Relaxed structures: P42/mnm IrO2(100) on Pm-3m FeCo(110)

3 cells of IrO2(100) on 4 of FeCo(110), with [01-1] along [001]; the film is strained by +3.4% and +3.3% in the plane and −4.5% along its normal. The learned potential PET-MAD placed the film on the substrate, for up to three pairs of terminations. DFT then relaxed up to 6 Å on each side of the interface, with the rest of the substrate held and the rest of the film rigid, and the same atoms of each slab alone.

The strained slab of P42/mnm IrO2(100) alone (18 Ir and 36 O atoms), relaxed in r2SCAN+rVV10:
54
Lattice="5.6559 0 0 0 7.9986 0 0 0 25.6" pbc="T T F"
O 2.363 2.015 6.578
O 4.249 4.681 6.578
O 0.478 7.347 6.578
Ir 1.972 0.29 7.479
Ir 3.858 2.956 7.479
Ir 0.087 5.622 7.479
O 3.659 1.097 8.27
O 5.544 3.763 8.27
O 1.773 6.429 8.27
O 0.782 1.13 8.731
O 2.667 3.796 8.731
O 4.553 6.463 8.731
Ir 4.825 0.274 9.593
Ir 1.054 2.94 9.593
Ir 2.939 5.607 9.593
O 5.081 2.095 10.427
O 1.311 4.761 10.427
O 3.196 7.428 10.427
O 2.257 2.092 10.902
O 4.143 4.758 10.902
O 0.372 7.424 10.902
Ir 2.008 0.267 11.735
Ir 3.893 2.934 11.735
Ir 0.123 5.6 11.735
O 3.663 1.096 12.534
O 5.548 3.762 12.534
O 1.777 6.428 12.534
O 0.834 1.099 13.07
O 2.72 3.766 13.07
O 4.605 6.432 13.07
Ir 4.832 0.276 13.871
Ir 1.061 2.942 13.871
Ir 2.946 5.608 13.871
O 5.076 2.101 14.714
O 1.305 4.767 14.714
O 3.191 7.433 14.714
O 2.257 2.097 15.17
O 4.143 4.763 15.17
O 0.372 7.429 15.17
Ir 2 0.278 16.021
Ir 3.886 2.945 16.021
Ir 0.115 5.611 16.021
O 3.589 1.155 16.92
O 5.475 3.821 16.92
O 1.704 6.487 16.92
O 0.828 1.107 17.322
O 2.713 3.773 17.322
O 4.598 6.44 17.322
Ir 4.799 0.303 18.134
Ir 1.028 2.969 18.134
Ir 2.914 5.635 18.134
O 5.279 1.967 19.085
O 1.509 4.633 19.085
O 3.394 7.299 19.085
